Relaxed surfaces of AgSn2Sb3 (Immm)

Miller indices refer to the conventional cell with roughly a = 4.3 Å, b = 12.8 Å, c = 6.0 Å. A slab's termination, or an adsorbate's site, needn't be the most stable one. Unless it was free, the lattice is the bulk crystal's, which may come from another functional.

A (001) slab (5 Ag, 15 Sb and 10 Sn atoms), relaxed in r2SCAN:
30
Lattice="4.2868 0 0 0 12.5703 0 0 0 26.4306" pbc="T T F"
Sb 2.143 1.869 7.081
Sb 2.143 10.701 7.081
Sn 0 4.093 7.223
Sn 0 8.477 7.223
Ag 0 0 7.353
Sb 2.143 6.285 7.504
Sn 2.143 2.141 10.018
Sn 2.143 10.429 10.018
Sb 0 4.271 10.159
Sb 0 8.299 10.159
Ag 2.143 6.285 10.313
Sb 0 0 10.45
Ag 0 0 13.215
Sb 2.143 1.946 13.215
Sn 0 4.074 13.215
Sb 2.143 6.285 13.215
Sn 0 8.496 13.215
Sb 2.143 10.624 13.215
Sb 0 0 15.98
Ag 2.143 6.285 16.117
Sb 0 4.271 16.271
Sb 0 8.299 16.271
Sn 2.143 2.141 16.413
Sn 2.143 10.429 16.413
Sb 2.143 6.285 18.927
Ag 0 0 19.078
Sn 0 4.093 19.207
Sn 0 8.477 19.207
Sb 2.143 1.869 19.35
Sb 2.143 10.701 19.35

A (130) slab (5 Ag, 15 Sb and 10 Sn atoms), relaxed in r2SCAN:
30
Lattice="6.0153 0 0 -3.0076 8.9917 0 0 0 26.614" pbc="T T F"
Sb 0 5.999 7.125
Sn 3.008 0.133 7.151
Ag 0 3.211 7.416
Sb 3.008 3.221 7.361
Sb 0 0.407 7.471
Sn 3.008 6.306 7.538
Sb 3.008 0.081 10.11
Sn 0 6.019 10.108
Ag 0 0.106 10.249
Sn 3.008 3.139 10.298
Sb 0 3.004 10.474
Sb 3.008 6.181 10.478
Sb 3.008 8.818 13.09
Sn 0 8.987 13.204
Sb 0 5.926 13.307
Ag 3.008 5.926 13.307
Sn 0 2.866 13.41
Sb 3.008 3.034 13.524
Sb 3.008 5.671 16.136
Sb 0 8.849 16.14
Sn 3.008 8.713 16.316
Ag 3.008 2.754 16.365
Sb 0 2.779 16.504
Sn 0 5.834 16.506
Sb 3.008 2.454 19.143
Sn 3.008 5.546 19.076
Ag 0 8.641 19.198
Sb 3.008 8.631 19.253
Sn 0 2.727 19.463
Sb 0 5.853 19.489

A (110) slab (4 Ag, 12 Sb and 8 Sn atoms), relaxed in r2SCAN:
24
Lattice="6.0153 0 0 -3.0076 6.6406 0 0 0 29.38" pbc="T T F"
Sb 0 2.3 7.13
Sn 3.008 2.739 7.482
Ag 0 0.004 8.617
Sb 0 6.632 8.57
Sn 0 3.683 9.696
Sb 3.008 4.227 9.997
Sn 3.008 1.245 11.207
Sb 0 1.246 11.377
Sb 0 5.297 12.728
Ag 3.008 5.262 12.668
Sn 0 2.49 14.044
Sb 3.008 2.766 14.105
Sn 3.008 -0.001 15.336
Sb 3.008 6.365 15.275
Sb 0 3.833 16.652
Ag 3.008 3.868 16.712
Sb 3.008 1.244 18.003
Sn 0 1.245 18.173
Sb 3.008 4.903 19.383
Sn 0 5.448 19.684
Sb 0 2.499 20.81
Ag 3.008 2.486 20.763
Sn 3.008 6.392 21.898
Sb 3.008 0.19 22.25
